Relaxed structures from a DFT study of the reaction Cl* + H* → HCl(g) (recombinative desorption) at neighbouring atoms of two dimers in one row (Si-Cl and Si-H) on otherwise clean Si(001)-2×1, strained by −1.5% in its plane

They can include metastable forms and reference structures, such as a clean host or a free molecule. Learned potentials proposed many of the starting structures, and made any amorphous part.

A slab (H32Si112), relaxed in r2SCAN+rVV10 with the first 64 atoms held:
144
Lattice="15.1441 0 0 0 15.1441 0 0 0 22.5" pbc="T T F"
H 1.893 0.771 6
H 5.679 0.771 6
H 9.465 0.771 6
H 13.251 0.771 6
H 1.893 3.015 6
H 5.679 3.015 6
H 9.465 3.015 6
H 13.251 3.015 6
H 1.893 4.557 6
H 5.679 4.557 6
H 9.465 4.557 6
H 13.251 4.557 6
H 1.893 6.801 6
H 5.679 6.801 6
H 9.465 6.801 6
H 13.251 6.801 6
H 1.893 8.343 6
H 5.679 8.343 6
H 9.465 8.343 6
H 13.251 8.343 6
H 1.893 10.587 6
H 5.679 10.587 6
H 9.465 10.587 6
H 13.251 10.587 6
H 1.893 12.129 6
H 5.679 12.129 6
H 9.465 12.129 6
H 13.251 12.129 6
H 1.893 14.373 6
H 5.679 14.373 6
H 9.465 14.373 6
H 13.251 14.373 6
Si 1.893 1.893 6.98
Si 5.679 1.893 6.98
Si 9.465 1.893 6.98
Si 13.251 1.893 6.98
Si 1.893 5.679 6.98
Si 5.679 5.679 6.98
Si 9.465 5.679 6.98
Si 13.251 5.679 6.98
Si 1.893 9.465 6.98
Si 5.679 9.465 6.98
Si 9.465 9.465 6.98
Si 13.251 9.465 6.98
Si 1.893 13.251 6.98
Si 5.679 13.251 6.98
Si 9.465 13.251 6.98
Si 13.251 13.251 6.98
Si 0 1.893 8.354
Si 3.786 1.893 8.354
Si 7.572 1.893 8.354
Si 11.358 1.893 8.354
Si 0 5.679 8.354
Si 3.786 5.679 8.354
Si 7.572 5.679 8.354
Si 11.358 5.679 8.354
Si 0 9.465 8.354
Si 3.786 9.465 8.354
Si 7.572 9.465 8.354
Si 11.358 9.465 8.354
Si 0 13.251 8.354
Si 3.786 13.251 8.354
Si 7.572 13.251 8.354
Si 11.358 13.251 8.354
Si 3.803 0 9.726
Si 7.507 0 9.725
Si 11.375 0 9.726
Si 15.08 0 9.725
Si 3.85 3.786 9.725
Si 7.556 3.786 9.726
Si 11.423 3.786 9.725
Si 15.128 3.786 9.725
Si 3.803 7.572 9.726
Si 7.508 7.572 9.725
Si 11.375 7.572 9.726
Si 15.08 7.572 9.725
Si 3.851 11.358 9.725
Si 7.556 11.358 9.726
Si 11.423 11.358 9.725
Si 15.127 11.358 9.726
Si 1.864 0.001 11.002
Si 1.922 3.788 11.002
Si 9.494 3.786 11.002
Si 1.864 7.573 11.002
Si 9.436 7.571 11.002
Si 1.922 11.36 11.001
Si 9.494 11.358 11.002
Si 9.436 15.143 11.001
Si 5.649 0 11.194
Si 13.221 0 11.194
Si 5.709 3.786 11.194
Si 13.282 3.786 11.194
Si 5.649 7.572 11.194
Si 13.221 7.572 11.194
Si 5.709 11.358 11.194
Si 13.281 11.358 11.194
Si 1.892 1.894 12.346
Si 9.465 1.892 12.345
Si 1.893 5.68 12.348
Si 9.465 5.678 12.349
Si 1.893 9.466 12.346
Si 9.465 9.464 12.347
Si 1.893 13.252 12.348
Si 9.465 13.25 12.348
Si 5.679 1.893 12.613
Si 13.251 1.893 12.613
Si 5.679 5.679 12.613
Si 13.251 5.679 12.613
Si 5.679 9.465 12.613
Si 13.251 9.465 12.614
Si 5.679 13.251 12.613
Si 13.251 13.251 12.613
Si 0.097 1.78 13.89
Si 7.669 1.781 13.888
Si 3.688 2.006 13.889
Si 11.261 2.006 13.889
Si 3.69 5.565 13.891
Si 11.262 5.566 13.891
Si 0.096 5.791 13.891
Si 7.668 5.793 13.892
Si 0.097 9.352 13.89
Si 7.669 9.353 13.89
Si 3.689 9.577 13.889
Si 11.261 9.578 13.89
Si 3.69 13.137 13.892
Si 11.262 13.138 13.891
Si 0.096 13.363 13.891
Si 7.668 13.365 13.892
Si 2.798 -0.001 14.629
Si 10.368 0 14.628
Si 0.987 3.785 14.631
Si 8.56 3.787 14.629
Si 2.799 7.571 14.63
Si 10.369 7.572 14.63
Si 0.989 11.357 14.63
Si 8.56 11.359 14.63
Si 0.583 0 15.389
Si 8.154 0.002 15.39
Si 3.203 3.785 15.39
Si 10.775 3.785 15.389
Si 0.584 7.572 15.389
Si 8.153 7.574 15.391
Si 3.204 11.357 15.39
Si 10.775 11.358 15.389

A slab (ClH35Si112), relaxed in r2SCAN+rVV10 with the first 64 atoms held:
148
Lattice="15.1441 0 0 0 15.1441 0 0 0 22.5" pbc="T T F"
H 1.893 0.771 6
H 5.679 0.771 6
H 9.465 0.771 6
H 13.251 0.771 6
H 1.893 3.015 6
H 5.679 3.015 6
H 9.465 3.015 6
H 13.251 3.015 6
H 1.893 4.557 6
H 5.679 4.557 6
H 9.465 4.557 6
H 13.251 4.557 6
H 1.893 6.801 6
H 5.679 6.801 6
H 9.465 6.801 6
H 13.251 6.801 6
H 1.893 8.343 6
H 5.679 8.343 6
H 9.465 8.343 6
H 13.251 8.343 6
H 1.893 10.587 6
H 5.679 10.587 6
H 9.465 10.587 6
H 13.251 10.587 6
H 1.893 12.129 6
H 5.679 12.129 6
H 9.465 12.129 6
H 13.251 12.129 6
H 1.893 14.373 6
H 5.679 14.373 6
H 9.465 14.373 6
H 13.251 14.373 6
Si 1.893 1.893 6.98
Si 5.679 1.893 6.98
Si 9.465 1.893 6.98
Si 13.251 1.893 6.98
Si 1.893 5.679 6.98
Si 5.679 5.679 6.98
Si 9.465 5.679 6.98
Si 13.251 5.679 6.98
Si 1.893 9.465 6.98
Si 5.679 9.465 6.98
Si 9.465 9.465 6.98
Si 13.251 9.465 6.98
Si 1.893 13.251 6.98
Si 5.679 13.251 6.98
Si 9.465 13.251 6.98
Si 13.251 13.251 6.98
Si 0 1.893 8.354
Si 3.786 1.893 8.354
Si 7.572 1.893 8.354
Si 11.358 1.893 8.354
Si 0 5.679 8.354
Si 3.786 5.679 8.354
Si 7.572 5.679 8.354
Si 11.358 5.679 8.354
Si 0 9.465 8.354
Si 3.786 9.465 8.354
Si 7.572 9.465 8.354
Si 11.358 9.465 8.354
Si 0 13.251 8.354
Si 3.786 13.251 8.354
Si 7.572 13.251 8.354
Si 11.358 13.251 8.354
Si 3.809 0 9.728
Si 7.515 0 9.731
Si 11.371 0.002 9.729
Si 15.085 0.002 9.722
Si 3.843 3.783 9.721
Si 7.558 3.785 9.728
Si 11.415 3.786 9.731
Si 15.122 3.786 9.728
Si 3.806 7.572 9.724
Si 7.521 7.574 9.726
Si 11.386 7.573 9.721
Si 15.087 7.571 9.723
Si 3.843 11.36 9.721
Si 7.546 11.357 9.722
Si 11.41 11.356 9.727
Si 15.123 11.359 9.725
Si 1.868 0.001 11
Si 1.917 3.787 11.002
Si 9.489 3.789 11.019
Si 1.869 7.571 11.003
Si 9.454 7.584 11
Si 9.478 11.347 11.003
Si 1.917 11.36 11.002
Si 9.44 15.141 11.021
Si 13.226 0.01 11.185
Si 5.702 3.773 11.182
Si 13.275 3.789 11.2
Si 5.657 7.573 11.186
Si 13.233 7.567 11.19
Si 5.697 11.365 11.187
Si 13.273 11.357 11.189
Si 5.655 15.14 11.201
Si 1.891 1.893 12.345
Si 1.895 5.679 12.349
Si 9.506 5.697 12.338
Si 1.894 9.467 12.345
Si 9.429 13.235 12.342
Si 1.893 13.254 12.347
Si 9.465 1.894 12.375
Si 9.47 9.463 12.351
Si 5.679 1.892 12.62
Si 13.25 1.894 12.621
Si 5.659 5.668 12.586
Si 13.246 5.68 12.622
Si 5.667 9.468 12.597
Si 13.26 9.464 12.603
Si 5.686 13.249 12.622
Si 13.265 13.26 12.593
Si 7.665 5.692 13.819
Si 7.667 9.47 13.844
Si 11.26 13.225 13.835
Si 0.099 1.78 13.892
Si 7.66 1.77 13.921
Si 3.686 2.004 13.89
Si 11.269 2.015 13.921
Si 3.69 5.561 13.893
Si 11.25 5.623 13.893
Si 0.097 5.791 13.889
Si 0.099 9.35 13.886
Si 11.262 9.47 13.858
Si 3.689 9.579 13.887
Si 3.69 13.137 13.888
Si 7.684 13.301 13.892
Si 0.097 13.368 13.89
Si 10.32 0.038 14.646
Si 8.616 3.744 14.645
Si 0.989 3.787 14.633
Si 2.808 7.571 14.63
Si 0.985 11.358 14.625
Si 2.796 15.14 14.63
Si 8.299 7.571 15.064
Si 10.699 7.56 15.092
Si 8.235 11.366 15.099
Si 10.634 11.357 15.105
Si 0.581 0.001 15.393
Si 3.204 3.782 15.392
Si 10.82 3.82 15.384
Si 0.591 7.571 15.385
Si 3.199 11.358 15.386
Si 8.113 15.108 15.377
H 11.196 7.579 16.497
H 7.693 11.342 16.487
H 11.212 11.382 16.48
Cl 7.468 7.549 16.971

A slab (ClH33Si112), relaxed in r2SCAN+rVV10 with the first 64 atoms held:
146
Lattice="15.1441 0 0 0 15.1441 0 0 0 22.5" pbc="T T F"
H 1.893 0.771 6
H 5.679 0.771 6
H 9.465 0.771 6
H 13.251 0.771 6
H 1.893 3.015 6
H 5.679 3.015 6
H 9.465 3.015 6
H 13.251 3.015 6
H 1.893 4.557 6
H 5.679 4.557 6
H 9.465 4.557 6
H 13.251 4.557 6
H 1.893 6.801 6
H 5.679 6.801 6
H 9.465 6.801 6
H 13.251 6.801 6
H 1.893 8.343 6
H 5.679 8.343 6
H 9.465 8.343 6
H 13.251 8.343 6
H 1.893 10.587 6
H 5.679 10.587 6
H 9.465 10.587 6
H 13.251 10.587 6
H 1.893 12.129 6
H 5.679 12.129 6
H 9.465 12.129 6
H 13.251 12.129 6
H 1.893 14.373 6
H 5.679 14.373 6
H 9.465 14.373 6
H 13.251 14.373 6
Si 1.893 1.893 6.98
Si 5.679 1.893 6.98
Si 9.465 1.893 6.98
Si 13.251 1.893 6.98
Si 1.893 5.679 6.98
Si 5.679 5.679 6.98
Si 9.465 5.679 6.98
Si 13.251 5.679 6.98
Si 1.893 9.465 6.98
Si 5.679 9.465 6.98
Si 9.465 9.465 6.98
Si 13.251 9.465 6.98
Si 1.893 13.251 6.98
Si 5.679 13.251 6.98
Si 9.465 13.251 6.98
Si 13.251 13.251 6.98
Si 0 1.893 8.354
Si 3.786 1.893 8.354
Si 7.572 1.893 8.354
Si 11.358 1.893 8.354
Si 0 5.679 8.354
Si 3.786 5.679 8.354
Si 7.572 5.679 8.354
Si 11.358 5.679 8.354
Si 0 9.465 8.354
Si 3.786 9.465 8.354
Si 7.572 9.465 8.354
Si 11.358 9.465 8.354
Si 0 13.251 8.354
Si 3.786 13.251 8.354
Si 7.572 13.251 8.354
Si 11.358 13.251 8.354
Si 3.807 0 9.727
Si 7.512 0 9.728
Si 11.37 0.001 9.728
Si 15.085 0.002 9.721
Si 3.841 3.783 9.72
Si 7.553 3.785 9.724
Si 11.413 3.786 9.731
Si 15.121 3.785 9.727
Si 3.807 7.572 9.723
Si 7.526 7.575 9.731
Si 11.385 7.574 9.723
Si 15.088 7.571 9.722
Si 3.844 11.36 9.721
Si 7.552 11.357 9.727
Si 11.409 11.356 9.729
Si 15.126 11.358 9.724
Si 1.867 0 11
Si 9.436 -0.001 11.016
Si 1.916 3.786 11.001
Si 9.483 3.792 11.015
Si 1.871 7.571 11.001
Si 9.46 7.589 11.013
Si 1.919 11.36 11.001
Si 9.483 11.352 11.017
Si 13.226 0.01 11.183
Si 5.698 3.773 11.179
Si 13.275 3.786 11.197
Si 5.657 7.572 11.186
Si 13.234 7.565 11.189
Si 5.698 11.365 11.186
Si 13.275 11.358 11.187
Si 5.653 15.14 11.198
Si 1.891 1.893 12.346
Si 1.894 5.678 12.347
Si 9.501 5.697 12.343
Si 1.897 9.465 12.345
Si 9.427 13.244 12.35
Si 1.895 13.253 12.347
Si 9.458 1.897 12.364
Si 9.468 9.468 12.375
Si 5.678 1.892 12.616
Si 13.249 1.891 12.618
Si 5.656 5.665 12.584
Si 13.251 5.676 12.617
Si 5.664 9.467 12.596
Si 13.274 9.463 12.598
Si 5.685 13.251 12.62
Si 13.273 13.26 12.59
Si 7.658 5.689 13.82
Si 11.275 13.228 13.838
Si 0.098 1.778 13.892
Si 7.657 1.768 13.916
Si 3.686 2.005 13.889
Si 11.26 2.006 13.905
Si 3.688 5.56 13.891
Si 11.258 5.598 13.887
Si 0.098 5.79 13.888
Si 0.106 9.347 13.888
Si 7.654 9.47 13.854
Si 11.291 9.468 13.869
Si 3.689 9.58 13.888
Si 3.692 13.137 13.888
Si 7.677 13.309 13.893
Si 0.101 13.368 13.891
Si 10.313 0.03 14.639
Si 8.611 3.741 14.641
Si 0.99 3.785 14.629
Si 2.806 7.571 14.629
Si 0.988 11.357 14.627
Si 2.802 15.141 14.631
Si 10.679 7.546 15.024
Si 8.293 7.567 15.061
Si 8.22 11.372 15.097
Si 10.614 11.361 15.053
Si 0.587 0.001 15.393
Si 3.205 3.782 15.393
Si 10.817 3.801 15.38
Si 0.591 7.568 15.388
Si 3.201 11.359 15.387
Si 8.107 15.112 15.382
H 7.695 11.355 16.491
Cl 7.482 7.539 16.975
